Relaxed structures from a DFT study of gaseous Mo(MeCp)(CO)(NO); name: carbonyl(methylcyclopentadienyl)(nitrosyl)molybdenum

They can include metastable forms and fragments. An ion may have rearranged or come apart. Learned potentials proposed many of the starting structures.

The cation of Mo(MeCp)(CO)(NO) (7 C, 7 H, 1 Mo, 1 N and 2 O atoms, charge +1, doublet), relaxed in ωB97X-D3(BJ):
18
pbc="F F F"
Mo -0.901 -0.744 0.879
C -0.381 0.438 -0.981
C 0.918 0.255 -0.374
C 1.836 1.345 0.091
C 1.174 -1.14 -0.358
C 0.086 -1.814 -1.016
C -0.853 -0.842 -1.435
H -0.848 1.4 -1.196
H 2.488 1.637 -0.748
H 2.481 1.013 0.916
H 1.281 2.242 0.401
H 2.066 -1.617 0.053
H 0.01 -2.891 -1.183
H -1.773 -1.025 -1.992
C -0.633 0.785 2.295
O -0.485 1.678 2.969
N -2.675 -0.474 0.91
O -3.792 -0.245 0.77

The anion of Mo(MeCp)(CO)(NO) (7 C, 7 H, 1 Mo, 1 N and 2 O atoms, charge -1, doublet), relaxed in ωB97X-D3(BJ):
18
pbc="F F F"
Mo 0.48 -0.991 0.695
C -0.145 1.337 0.748
C -0.49 0.836 -0.539
C -1.868 0.787 -1.139
C 0.723 0.448 -1.19
C 1.808 0.698 -0.294
C 1.271 1.256 0.903
H -0.854 1.707 1.49
H -2.068 1.68 -1.759
H -1.989 -0.103 -1.775
H -2.636 0.736 -0.352
H 0.798 0.044 -2.2
H 2.863 0.512 -0.497
H 1.838 1.556 1.784
C -0.775 -2.3 0.022
O -1.558 -3.047 -0.437
N 1.099 -2.167 1.876
O 1.503 -2.99 2.665
